Relaxed point defects in In10Sn6S21 (P1)

Each is one defect in a periodic cell, named by the atoms that it adds and removes. Nearby atoms may have rearranged, and its site needn't be the most stable one. Unless it was free, the lattice is the bulk crystal's, which may come from another functional.

S in place of one Sn atom (In60S127Sn35, charge +2), loosely relaxed in r2SCAN:
222
Lattice="11.6643 -0.0138 -0.0087 0.1154 15.8142 0.0365 0.2044 2.7185 27.876" pbc="T T T"
S 2.051 13.921 0.238
S 5.929 13.919 0.233
S 9.819 13.909 0.231
S 2.063 9.794 0.545
S 5.961 9.782 0.51
S 9.85 9.816 0.52
Sn 4.104 11.719 0.931
Sn 0.212 11.756 0.944
Sn 7.995 11.751 0.933
S 3.985 6.688 1.593
S 7.861 6.749 1.665
S 11.71 6.788 1.682
S 1.967 3.585 2.315
S 5.928 3.573 2.348
S 9.761 3.588 2.377
In 2.069 8.133 2.521
In 5.884 8.183 2.533
In 9.759 8.249 2.563
S 0.185 16.045 2.642
S 7.904 16.032 2.629
S 4.013 16.053 2.652
In 3.942 4.852 3.337
In 0.061 4.903 3.408
In 7.833 4.9 3.432
In 9.771 1.463 3.596
In 5.841 1.507 3.662
In 1.99 1.565 3.725
S 2.053 12.807 3.739
S 5.926 12.821 3.74
S 9.817 12.834 3.698
S 3.882 9.447 3.906
S 7.793 9.543 3.914
S 11.563 9.551 4.04
S 5.892 6.43 4.71
S 1.95 6.453 4.699
In 4.007 14.321 4.709
In 7.919 14.302 4.714
In 11.782 14.294 4.709
S 9.748 6.433 4.777
S 3.912 3.328 5.409
S 11.72 3.389 5.515
In 9.91 11.145 5.549
S 7.83 3.472 5.618
In 2.082 11.272 5.688
In 6.013 11.301 5.698
S 2.088 15.848 5.725
S 6.009 15.866 5.717
S 9.87 15.862 5.675
In 7.801 7.932 5.912
In 3.921 7.928 6.003
In 11.718 7.927 6.044
In 5.823 4.644 6.759
In 1.987 4.657 6.766
In 9.811 4.733 6.833
S 7.975 12.531 6.762
S 11.764 12.524 6.761
S 4.024 12.582 6.782
S 5.88 9.242 7.044
S 9.716 9.189 7.143
S 2.007 9.25 7.092
S 3.933 6.042 7.735
S 0.097 6.119 7.864
S 7.787 6.194 7.881
Sn 3.735 0.998 8.327
Sn 7.608 0.953 8.304
Sn 11.58 1.055 8.455
S 1.959 3.017 8.814
S 5.833 3.015 8.809
S 9.707 3.182 8.941
S 9.862 14.705 9.144
S 2.053 14.776 9.114
S 6.002 14.757 9.111
In 7.908 12.853 9.341
In 11.769 12.863 9.339
In 4.015 12.869 9.351
Sn 7.905 8.276 9.577
S 9.863 11.192 9.929
S 2.071 11.275 9.907
S 5.956 11.267 9.911
Sn 0.143 8.69 10.238
S 4.011 7.989 10.528
Sn 7.596 3.865 10.593
Sn 11.484 4.11 10.642
Sn 3.71 3.86 10.713
S 9.833 7.018 10.913
S 5.587 6.872 11.009
S 3.878 1.252 11.084
S 7.772 1.285 11.071
S 11.646 1.357 11.138
S 2.38 6.975 11.084
In 2.028 15.449 11.615
In 5.973 15.416 11.615
In 9.865 15.434 11.647
S 3.991 13.607 11.966
S 7.919 13.578 11.971
S 11.801 13.583 11.961
In 6.001 11.345 12.417
In 9.853 11.396 12.429
In 2.144 11.455 12.416
S 0.196 9.796 12.73
S 7.939 9.75 12.811
S 4.04 9.797 12.891
S 9.996 4.336 13.137
S 5.987 3.885 13.239
S 2.196 3.988 13.238
Sn 8.528 6.57 13.172
Sn 4.44 5.931 13.783
Sn 0.561 5.983 13.806
S 5.974 15.738 14.151
S 9.874 15.74 14.178
S 2.074 15.764 14.165
Sn 4.542 2.241 14.669
Sn 0.686 2.272 14.672
Sn 8.389 2.828 14.698
In 4.067 14.013 14.743
In 7.989 14.045 14.736
In 11.783 14.043 14.728
S 9.884 12.228 14.795
S 2.069 12.304 14.79
S 6.019 12.29 14.767
S 9.901 7.879 15.191
S 5.971 7.899 15.324
S 2.168 7.945 15.368
Sn 4.115 9.759 15.536
Sn 7.963 9.763 15.506
Sn 0.24 9.777 15.55
S 7.992 4.982 16.234
S 0.247 5.062 16.205
S 4.093 5.036 16.257
S 2.037 1.951 16.969
S 5.965 1.962 16.954
S 9.872 1.963 16.971
In 9.911 6.372 17.349
S 4.05 14.434 17.292
S 7.94 14.426 17.301
S 11.816 14.418 17.304
In 2.145 6.428 17.447
In 6.012 6.404 17.423
S 2.129 10.88 17.914
S 6.011 10.883 17.92
S 9.921 10.865 17.913
In 0.164 3.168 18.331
In 4.077 3.209 18.296
In 7.978 3.248 18.291
In 2.106 15.684 18.644
In 6.007 15.704 18.633
In 9.885 15.709 18.631
S 7.974 7.642 18.794
S 11.836 7.67 18.829
S 4.056 7.678 18.898
In 7.971 12.344 18.92
In 11.855 12.34 18.922
In 4.084 12.356 18.926
S 2.143 4.63 19.272
S 6.025 4.652 19.294
S 9.967 4.661 19.272
S 11.87 16.946 19.948
S 4.084 16.982 19.913
S 7.973 17.007 19.914
In 2.133 9.434 19.989
In 6.006 9.442 19.99
In 9.914 9.429 19.982
S 2.125 13.653 20.203
S 6.006 13.668 20.196
S 9.885 13.659 20.196
S 7.981 10.754 21.039
S 4.091 10.774 21.062
S 11.875 10.762 21.053
Sn 7.888 6.048 21.187
Sn 3.993 6.059 21.236
Sn 11.77 6.051 21.198
S 6.001 7.778 21.919
S 9.869 7.776 21.921
S 2.091 7.801 21.951
S 2.142 3.34 22.435
S 6.028 3.339 22.432
S 9.926 3.327 22.43
Sn 0.664 13.196 22.609
Sn 4.559 13.203 22.594
Sn 8.457 13.222 22.583
In 0.314 17.417 22.577
In 4.195 17.417 22.562
In 8.082 17.417 22.554
S 6.103 15.651 23.049
S 2.219 15.648 23.058
S 9.982 15.638 23.052
Sn 3.405 9.273 23.832
Sn 7.295 9.267 23.833
Sn 11.181 9.269 23.826
S 2.282 11.73 24.126
S 6.174 11.725 24.129
S 10.064 11.735 24.108
S 4.083 5.884 24.5
S 7.97 5.873 24.506
S 11.851 5.865 24.503
In 9.913 4.24 24.782
In 2.145 4.262 24.778
In 6.03 4.254 24.78
S 4.185 17.802 25.257
S 8.074 17.805 25.256
S 11.957 17.791 25.254
In 2.264 15.971 25.601
In 6.144 15.971 25.595
In 10.035 15.964 25.596
S 2.16 8.656 26.073
S 6.058 8.651 26.074
S 9.94 8.65 26.065
S 0.357 14.286 26.114
S 4.241 14.274 26.106
S 8.124 14.282 26.104
Sn 4.594 11.609 26.326
Sn 8.479 11.627 26.329
Sn 0.704 11.628 26.351
Sn 4.082 7.068 26.923
Sn 7.975 7.062 26.928
Sn 11.856 7.051 26.911
S 2.158 4.287 27.315
S 6.04 4.287 27.319
S 9.935 4.275 27.325
In 0.332 18.461 27.88
In 4.214 18.456 27.873
In 8.097 18.454 27.868

S in place of one Sn atom (In60S127Sn35, charge +1, atomic moments summing to 0.7 μB), relaxed in r2SCAN:
222
Lattice="11.6643 -0.0138 -0.0087 0.1154 15.8142 0.0365 0.2044 2.7185 27.876" pbc="T T T"
S 2.05 13.919 0.247
S 5.929 13.917 0.244
S 9.82 13.908 0.239
S 2.066 9.79 0.534
S 5.961 9.781 0.51
S 9.849 9.806 0.515
Sn 0.212 11.733 0.942
Sn 4.102 11.713 0.932
Sn 7.993 11.735 0.933
S 3.97 6.709 1.6
S 7.858 6.745 1.65
S 11.709 6.766 1.658
S 1.967 3.584 2.31
S 5.93 3.577 2.341
S 9.764 3.583 2.375
In 2.038 8.156 2.537
In 5.887 8.181 2.536
In 9.767 8.228 2.554
S 7.897 16.038 2.632
S 0.196 16.051 2.646
S 4.017 16.058 2.655
In 3.941 4.861 3.333
In 0.062 4.902 3.402
In 7.835 4.903 3.426
In 9.773 1.457 3.592
In 5.833 1.523 3.676
In 2.003 1.578 3.737
S 2.059 12.809 3.732
S 5.931 12.822 3.741
S 9.825 12.832 3.691
S 3.895 9.457 3.906
S 7.81 9.537 3.905
S 11.614 9.532 3.985
S 1.961 6.447 4.689
S 5.899 6.433 4.699
In 4.008 14.324 4.71
In 7.919 14.308 4.714
In 11.792 14.299 4.71
S 9.752 6.432 4.758
S 3.92 3.314 5.394
S 11.719 3.386 5.513
S 7.84 3.465 5.604
In 9.908 11.174 5.552
In 2.089 11.282 5.687
In 6.004 11.307 5.705
S 2.089 15.848 5.724
S 6.009 15.863 5.714
S 9.873 15.861 5.673
In 7.818 7.947 5.92
In 3.933 7.932 5.996
In 11.726 7.931 6.016
In 1.98 4.65 6.767
In 5.846 4.638 6.756
In 9.808 4.734 6.839
S 7.968 12.543 6.763
S 11.774 12.534 6.756
S 4.025 12.588 6.785
S 5.886 9.243 7.043
S 2.012 9.249 7.078
S 9.752 9.214 7.096
S 3.935 6.021 7.699
S 11.759 6.116 7.84
S 7.791 6.196 7.858
Sn 7.606 0.97 8.325
Sn 3.73 1.029 8.353
Sn 11.557 1.086 8.464
S 1.954 3.037 8.828
S 5.829 3.016 8.806
S 9.707 3.179 8.933
S 9.862 14.718 9.139
S 2.057 14.774 9.12
S 6 14.762 9.117
In 11.769 12.874 9.345
In 4.002 12.876 9.365
In 7.901 12.862 9.352
Sn 7.813 8.243 9.641
S 9.857 11.204 9.912
S 2.058 11.276 9.91
S 5.944 11.276 9.91
Sn 0.172 8.636 10.207
S 4.031 7.948 10.337
Sn 7.568 3.894 10.612
Sn 11.441 4.116 10.696
Sn 3.671 3.905 10.758
S 5.643 6.868 10.933
S 9.809 7.002 10.907
S 2.399 6.985 11.023
S 3.873 1.266 11.093
S 7.776 1.29 11.08
S 11.64 1.352 11.143
In 2.031 15.446 11.617
In 5.966 15.422 11.617
In 9.859 15.426 11.645
S 3.99 13.609 11.969
S 7.914 13.579 11.972
S 11.792 13.577 11.963
In 5.987 11.337 12.422
In 2.156 11.421 12.422
In 9.856 11.372 12.414
S 0.192 9.773 12.723
S 7.933 9.733 12.78
S 4.047 9.806 12.905
S 9.953 4.28 13.102
S 6.007 3.908 13.247
S 2.173 3.954 13.217
Sn 8.535 6.534 13.181
Sn 0.596 6.019 13.795
Sn 4.49 6.037 13.8
S 5.967 15.744 14.149
S 9.87 15.739 14.182
S 2.071 15.771 14.162
Sn 8.318 2.822 14.629
Sn 0.659 2.276 14.651
Sn 4.53 2.26 14.653
In 4.061 14.012 14.739
In 7.977 14.041 14.734
In 11.782 14.038 14.724
S 9.876 12.221 14.781
S 2.062 12.307 14.789
S 6.016 12.292 14.779
S 9.915 7.878 15.202
S 5.999 7.891 15.338
S 2.149 7.923 15.358
Sn 0.238 9.769 15.544
Sn 7.983 9.757 15.481
Sn 4.113 9.786 15.552
S 0.24 5.049 16.193
S 7.989 4.97 16.248
S 4.097 5.024 16.254
S 2.032 1.946 16.97
S 9.872 1.946 16.992
S 5.949 1.954 16.967
In 9.916 6.359 17.338
S 4.049 14.43 17.304
S 7.942 14.426 17.313
S 11.817 14.417 17.308
In 2.146 6.406 17.431
In 6.017 6.39 17.422
S 2.112 10.887 17.938
S 6.035 10.887 17.941
S 9.925 10.865 17.925
In 0.159 3.153 18.327
In 4.069 3.203 18.291
In 7.978 3.238 18.276
In 2.106 15.687 18.649
In 6.007 15.705 18.645
In 9.89 15.71 18.639
S 7.976 7.639 18.812
S 11.833 7.667 18.838
S 4.054 7.675 18.894
In 7.978 12.347 18.929
In 11.855 12.344 18.929
In 4.088 12.35 18.927
S 2.139 4.628 19.276
S 6.026 4.647 19.304
S 9.969 4.661 19.277
S 4.081 16.984 19.928
S 7.972 17.005 19.929
In 2.132 9.433 19.997
In 6.015 9.445 20.002
In 9.918 9.425 19.99
S 11.88 16.947 19.97
S 2.131 13.658 20.218
S 6.007 13.67 20.215
S 9.889 13.66 20.212
S 4.092 10.776 21.069
S 7.99 10.756 21.063
S 11.875 10.762 21.071
Sn 7.885 6.044 21.168
Sn 11.764 6.048 21.174
Sn 3.987 6.067 21.211
S 6.001 7.778 21.924
S 9.869 7.777 21.929
S 2.088 7.805 21.958
S 6.029 3.342 22.449
S 9.926 3.332 22.443
S 2.143 3.344 22.451
Sn 0.664 13.198 22.605
Sn 4.559 13.211 22.593
Sn 8.452 13.216 22.59
In 0.315 17.418 22.588
In 4.195 17.419 22.57
In 8.084 17.417 22.56
S 2.222 15.65 23.071
S 9.985 15.64 23.065
S 6.103 15.653 23.063
Sn 3.411 9.272 23.826
Sn 7.304 9.266 23.826
Sn 11.188 9.268 23.809
S 2.28 11.728 24.127
S 6.175 11.726 24.126
S 10.064 11.731 24.116
S 4.083 5.891 24.518
S 7.972 5.879 24.521
S 11.852 5.873 24.517
In 9.916 4.248 24.791
In 2.145 4.272 24.788
In 6.031 4.263 24.791
S 4.186 17.802 25.268
S 8.073 17.801 25.262
S 11.957 17.789 25.266
In 2.264 15.972 25.61
In 6.144 15.972 25.605
In 10.035 15.963 25.604
S 2.164 8.656 26.072
S 6.058 8.651 26.073
S 9.94 8.65 26.059
S 0.357 14.281 26.116
S 4.242 14.271 26.111
S 8.125 14.276 26.107
Sn 0.707 11.616 26.34
Sn 4.598 11.605 26.323
Sn 8.482 11.617 26.325
Sn 4.084 7.076 26.937
Sn 7.977 7.072 26.938
Sn 11.855 7.064 26.922
S 2.157 4.286 27.322
S 6.039 4.284 27.327
S 9.934 4.273 27.332
In 0.331 18.459 27.888
In 4.213 18.454 27.88
In 8.097 18.451 27.874

S in place of one In atom (In59S127Sn36, charge +3), loosely relaxed in r2SCAN:
222
Lattice="11.6643 -0.0138 -0.0087 0.1154 15.8142 0.0365 0.2044 2.7185 27.876" pbc="T T T"
In 7.863 15.766 0.028
S 5.89 13.924 0.201
S 9.805 13.912 0.201
In 0.149 15.697 0.18
S 1.987 13.946 0.337
S 9.871 9.88 0.377
S 2.091 9.788 0.456
S 5.964 9.852 0.459
Sn 7.982 11.695 0.946
Sn 0.329 11.773 0.867
Sn 4.072 11.766 0.864
S 0.105 6.833 1.512
S 3.957 6.778 1.601
S 7.879 6.765 1.559
S 1.983 3.646 2.343
S 9.804 3.635 2.326
S 5.898 3.654 2.348
In 5.918 8.219 2.492
In 9.796 8.287 2.496
S 3.847 0.314 2.586
S 7.813 0.307 2.585
In 2.086 8.305 2.595
S 11.611 0.358 2.667
In 3.946 4.962 3.377
In 7.861 4.968 3.38
In 0.069 4.914 3.461
In 5.822 1.544 3.601
In 1.926 1.615 3.735
S 2.022 12.856 3.718
S 5.925 12.879 3.692
S 9.818 12.87 3.693
In 9.663 1.661 3.807
S 7.867 9.525 3.801
S 11.75 9.541 3.79
S 4.028 9.542 3.873
S 9.892 6.475 4.613
S 1.974 6.489 4.65
S 5.957 6.479 4.696
In 3.996 14.402 4.682
In 7.883 14.39 4.698
In 11.772 14.39 4.695
S 3.96 3.502 5.502
S 7.925 3.453 5.475
S 0.101 3.409 5.552
In 2.027 11.416 5.723
In 5.909 11.392 5.666
In 9.806 11.389 5.673
S 2.085 15.902 5.715
S 5.963 15.936 5.665
S 9.837 15.877 5.732
In 7.838 8.04 5.915
In 11.746 8.022 5.896
In 3.992 8.053 5.955
In 2.029 4.746 6.834
In 5.916 4.749 6.8
In 9.816 4.728 6.815
S 3.991 12.684 6.762
S 7.865 12.66 6.753
S 11.743 12.666 6.771
S 2.02 9.32 6.997
S 5.935 9.339 7.018
S 9.804 9.304 6.972
S 7.874 6.219 7.742
S 3.97 6.247 7.771
S 11.745 6.215 7.766
Sn 3.795 1.172 8.48
Sn 7.689 1.165 8.479
Sn 11.57 1.16 8.479
S 5.828 3.147 8.842
S 1.939 3.146 8.876
S 9.712 3.135 8.864
S 2.087 14.801 9.16
S 5.976 14.798 9.152
S 9.861 14.793 9.162
In 4.012 12.946 9.374
In 7.899 12.941 9.367
In 11.784 12.935 9.379
S 2.068 11.31 9.869
S 5.957 11.309 9.87
S 9.839 11.298 9.862
Sn 4.015 8.219 10.103
Sn 7.899 8.225 10.107
Sn 11.789 8.208 10.094
Sn 3.428 4.145 10.827
Sn 7.302 4.149 10.809
Sn 11.203 4.136 10.81
S 2.068 6.777 11.091
S 5.963 6.772 11.087
S 9.841 6.768 11.093
S 11.646 1.342 11.185
S 3.875 1.353 11.182
S 7.759 1.35 11.182
In 2.07 15.476 11.634
In 5.963 15.473 11.631
In 9.844 15.465 11.637
S 4.008 13.581 12.015
S 7.894 13.572 12.02
S 11.781 13.563 12.017
In 2.125 11.402 12.372
In 6.014 11.399 12.372
In 9.901 11.398 12.366
S 4.069 9.748 12.725
S 7.957 9.74 12.725
S 0.179 9.752 12.729
S 6.078 3.944 13.28
S 9.964 3.947 13.269
S 2.186 3.955 13.274
Sn 4.634 6.143 13.649
Sn 0.758 6.171 13.62
Sn 8.535 6.16 13.6
S 2.076 15.72 14.185
S 5.973 15.72 14.184
S 9.859 15.709 14.192
Sn 0.6 2.318 14.564
Sn 4.494 2.311 14.58
Sn 8.379 2.323 14.568
In 4.062 13.989 14.702
In 7.948 13.982 14.724
In 11.834 13.973 14.728
S 2.106 12.225 14.783
S 5.99 12.218 14.784
S 9.877 12.206 14.784
S 2.154 7.884 15.306
S 6.04 7.879 15.299
S 9.93 7.881 15.283
Sn 0.238 9.786 15.435
Sn 4.13 9.779 15.432
Sn 8.019 9.775 15.437
S 0.24 4.995 16.206
S 4.132 4.985 16.212
S 8.022 4.974 16.215
S 2.058 1.879 16.964
S 5.934 1.885 16.973
S 9.829 1.887 16.966
In 2.173 6.314 17.347
In 6.063 6.317 17.336
In 9.943 6.323 17.326
S 4.062 14.421 17.288
S 7.932 14.363 17.321
S 11.829 14.362 17.331
S 6.003 10.839 17.978
S 9.95 10.817 17.985
S 2.17 10.887 17.984
In 4.043 3.139 18.222
In 7.924 3.145 18.191
In 0.177 3.164 18.177
In 2.125 15.641 18.642
In 9.874 15.63 18.626
In 6.006 15.656 18.661
S 7.958 7.63 18.842
S 0.203 7.653 18.85
S 4.065 7.637 18.9
In 7.99 12.273 18.933
In 4.086 12.386 18.893
In 0.222 12.328 19.009
S 2.167 4.6 19.26
S 6.038 4.616 19.253
S 9.966 4.617 19.26
S 7.977 16.976 19.924
S 11.852 16.959 19.896
In 2.162 9.333 19.955
In 6.065 9.355 20.003
S 4.083 16.971 19.961
In 9.914 9.373 20.051
S 6.004 13.606 20.222
S 9.908 13.606 20.242
S 2.177 13.67 20.277
Sn 7.873 5.921 20.987
Sn 11.761 5.927 20.951
Sn 3.992 5.989 21.12
S 0.253 10.681 21.113
S 7.996 10.703 21.108
S 4.136 10.675 21.162
S 9.906 7.613 21.916
S 6.025 7.658 21.932
S 2.151 7.774 21.992
S 2.086 3.276 22.441
S 6.085 3.46 22.413
In 11.834 17.415 22.423
S 9.896 3.411 22.462
Sn 8.379 13.083 22.529
In 8.028 17.441 22.524
In 4.271 17.566 22.534
Sn 4.473 13.125 22.59
Sn 0.541 12.746 22.817
S 6.014 15.721 23.044
S 9.91 15.707 23.039
S 1.995 15.583 23.243
Sn 3.768 9.379 23.49
Sn 11.581 8.523 23.889
Sn 7.576 8.608 23.943
S 10.046 11.811 24.084
S 2.479 11.629 24.187
S 6.197 11.8 24.175
S 4.062 5.939 24.545
S 11.849 5.871 24.59
In 9.762 4.382 24.748
S 7.842 5.963 24.694
In 2.237 4.237 24.782
In 5.886 4.185 24.862
S 0.41 17.678 25.233
S 4.255 18.009 25.226
S 1.706 15.989 25.283
S 8.05 17.906 25.258
In 6.009 15.997 25.576
In 9.872 16.028 25.569
S 0.394 14.484 25.895
S 2.026 8.515 26.149
Sn 8.407 11.751 26.139
S 4.115 14.354 26.11
S 8.038 14.361 26.118
S 6.101 8.601 26.158
S 10.026 8.551 26.175
Sn 4.493 11.833 26.199
Sn 4.14 7.043 26.993
Sn 0.58 10.592 26.989
Sn 11.859 6.815 27.144
S 9.999 4.212 27.254
S 2.095 4.3 27.317
Sn 7.967 7.141 27.255
S 6.022 4.334 27.412
In 4.162 18.453 27.902

S in place of one In atom (In59S127Sn36, charge +1), relaxed in r2SCAN:
222
Lattice="11.6643 -0.0138 -0.0087 0.1154 15.8142 0.0365 0.2044 2.7185 27.876" pbc="T T T"
In 0.208 15.666 0.095
S 5.939 13.864 0.188
S 9.847 13.861 0.164
S 2.044 13.918 0.348
S 9.93 9.8 0.412
S 2.107 9.734 0.501
S 6.026 9.782 0.497
Sn 4.177 11.767 0.809
Sn 8.059 11.718 0.909
Sn 0.449 11.842 0.997
S 0.145 6.823 1.548
S 3.985 6.752 1.647
S 7.903 6.762 1.61
S 9.831 3.622 2.336
S 2.015 3.631 2.365
S 5.92 3.636 2.359
S 3.907 0.253 2.549
In 5.946 8.205 2.53
In 9.822 8.267 2.525
S 7.859 0.256 2.553
S 11.645 0.296 2.614
In 2.109 8.28 2.63
In 3.978 4.933 3.415
In 7.883 4.942 3.391
In 5.878 1.497 3.546
In 0.093 4.905 3.468
In 1.974 1.532 3.629
In 9.719 1.607 3.736
S 2.036 12.836 3.698
S 5.952 12.869 3.676
S 9.846 12.877 3.68
S 0.103 9.567 3.834
S 4.05 9.548 3.895
S 7.9 9.542 3.852
S 9.914 6.474 4.643
S 1.995 6.489 4.686
S 5.977 6.486 4.726
In 4.031 14.378 4.676
In 7.909 14.378 4.701
In 11.798 14.377 4.702
S 7.927 3.47 5.506
S 0.105 3.438 5.587
S 3.982 3.515 5.552
In 5.932 11.378 5.648
In 9.821 11.352 5.629
S 5.989 15.934 5.636
In 2.044 11.408 5.714
S 2.118 15.904 5.668
S 9.867 15.889 5.705
In 0.099 8.036 5.923
In 7.869 8.042 5.939
In 4.019 8.053 5.964
S 7.893 12.643 6.736
In 5.949 4.74 6.817
In 9.834 4.72 6.827
S 11.749 12.649 6.754
S 4.01 12.67 6.753
In 2.045 4.737 6.85
S 2.044 9.323 7.009
S 5.957 9.345 7.035
S 9.832 9.309 7.003
S 0.103 6.24 7.8
S 7.899 6.229 7.766
S 3.991 6.257 7.794
Sn 3.802 1.227 8.509
Sn 7.692 1.217 8.509
Sn 11.575 1.214 8.507
S 1.942 3.174 8.908
S 5.833 3.177 8.879
S 9.714 3.161 8.893
S 2.087 14.81 9.131
S 5.976 14.805 9.125
S 9.861 14.801 9.132
In 4.009 12.97 9.372
In 7.897 12.96 9.352
In 11.784 12.956 9.366
S 2.065 11.327 9.858
S 5.952 11.326 9.858
S 9.836 11.317 9.852
Sn 4.005 8.134 10.006
Sn 11.781 8.125 10.006
Sn 7.901 8.178 10.064
Sn 3.381 4.219 10.887
Sn 7.261 4.233 10.869
Sn 11.147 4.214 10.872
S 5.965 6.748 11.05
S 2.07 6.741 11.055
S 9.849 6.741 11.065
S 11.645 1.344 11.188
S 3.871 1.355 11.186
S 7.754 1.352 11.188
In 2.064 15.48 11.614
In 5.953 15.476 11.611
In 9.837 15.472 11.61
S 3.998 13.595 12.011
S 7.881 13.587 12.007
S 11.774 13.581 12.005
In 2.124 11.37 12.361
In 6.007 11.372 12.358
In 9.903 11.363 12.352
S 0.177 9.737 12.732
S 4.064 9.738 12.735
S 7.951 9.729 12.719
S 2.166 3.987 13.321
S 6.057 3.983 13.323
S 9.94 3.967 13.32
Sn 0.642 6.131 13.728
Sn 4.522 6.118 13.741
Sn 8.413 6.106 13.733
S 2.08 15.728 14.176
S 5.966 15.727 14.174
S 9.86 15.72 14.169
Sn 0.65 2.277 14.627
Sn 4.541 2.275 14.643
Sn 8.426 2.259 14.624
S 9.871 12.214 14.749
In 4.058 13.986 14.701
In 7.945 13.981 14.689
In 11.835 13.971 14.698
S 2.097 12.227 14.76
S 5.982 12.219 14.758
S 2.128 7.893 15.313
S 6.017 7.893 15.307
S 9.906 7.885 15.305
Sn 0.222 9.797 15.436
Sn 4.113 9.798 15.434
Sn 8.005 9.785 15.436
S 0.227 5.035 16.235
S 4.115 5.025 16.235
S 8.005 5.025 16.233
S 2.061 1.933 16.98
S 5.933 1.934 16.989
S 9.831 1.93 16.962
S 7.92 14.407 17.248
S 4.051 14.416 17.27
S 11.817 14.401 17.27
In 2.155 6.363 17.388
In 6.038 6.37 17.376
In 9.926 6.363 17.384
S 5.988 10.863 17.939
S 9.899 10.866 17.932
S 2.113 10.917 17.967
In 0.176 3.212 18.247
In 4.058 3.186 18.291
In 7.949 3.191 18.257
In 2.12 15.648 18.606
In 9.857 15.639 18.591
In 5.996 15.659 18.645
S 4.043 7.669 18.887
S 7.948 7.669 18.874
S 11.831 7.664 18.871
In 7.943 12.347 18.898
In 4.061 12.387 18.945
In 11.831 12.374 18.957
S 2.155 4.636 19.287
S 9.939 4.628 19.279
S 6.047 4.654 19.273
S 4.076 16.971 19.945
S 7.976 16.98 19.901
S 11.85 16.961 19.873
In 2.106 9.406 19.967
In 6.002 9.404 19.974
In 9.88 9.39 19.962
S 6.016 13.641 20.185
S 9.863 13.646 20.188
S 2.12 13.704 20.247
Sn 7.846 6.028 21.143
Sn 11.741 6.048 21.149
S 4.073 10.72 21.095
S 7.959 10.731 21.07
S 11.838 10.723 21.081
Sn 3.968 6.061 21.165
S 2.082 7.788 21.947
S 5.97 7.759 21.932
S 9.862 7.759 21.946
S 2.129 3.237 22.431
S 6.112 3.436 22.385
S 9.902 3.372 22.446
In 11.856 17.406 22.405
In 8.049 17.396 22.522
In 4.321 17.525 22.534
Sn 8.122 12.96 22.608
Sn 4.197 12.904 22.704
Sn 0.35 12.903 22.757
S 6.085 15.696 23.004
S 9.975 15.68 23.006
S 2.06 15.576 23.216
Sn 11.196 9.203 23.82
Sn 3.443 9.252 23.779
Sn 7.301 9.131 23.879
S 2.263 11.592 24.079
S 6.118 11.59 24.076
S 9.971 11.611 24.083
S 0.229 5.829 24.51
S 4.088 5.906 24.549
S 7.873 5.891 24.576
In 9.821 4.366 24.723
In 2.221 4.224 24.767
In 5.947 4.155 24.835
S 1.741 15.927 25.242
S 0.469 17.627 25.225
S 4.326 17.96 25.216
S 8.09 17.802 25.26
In 6.081 15.922 25.539
In 9.906 15.926 25.535
S 0.438 14.431 25.875
S 2.158 8.571 26.14
S 9.999 8.559 26.124
S 4.22 14.226 26.054
S 8.098 14.219 26.066
S 6.096 8.6 26.161
Sn 8.487 11.557 26.425
Sn 4.557 11.671 26.376
Sn 11.872 6.852 26.951
Sn 4.151 7.014 27.006
Sn 7.984 7.023 27.024
Sn 0.683 10.729 27.053
S 10.047 4.17 27.23
S 2.169 4.257 27.31
S 6.085 4.276 27.401
In 4.22 18.408 27.836
In 8.132 18.434 27.849
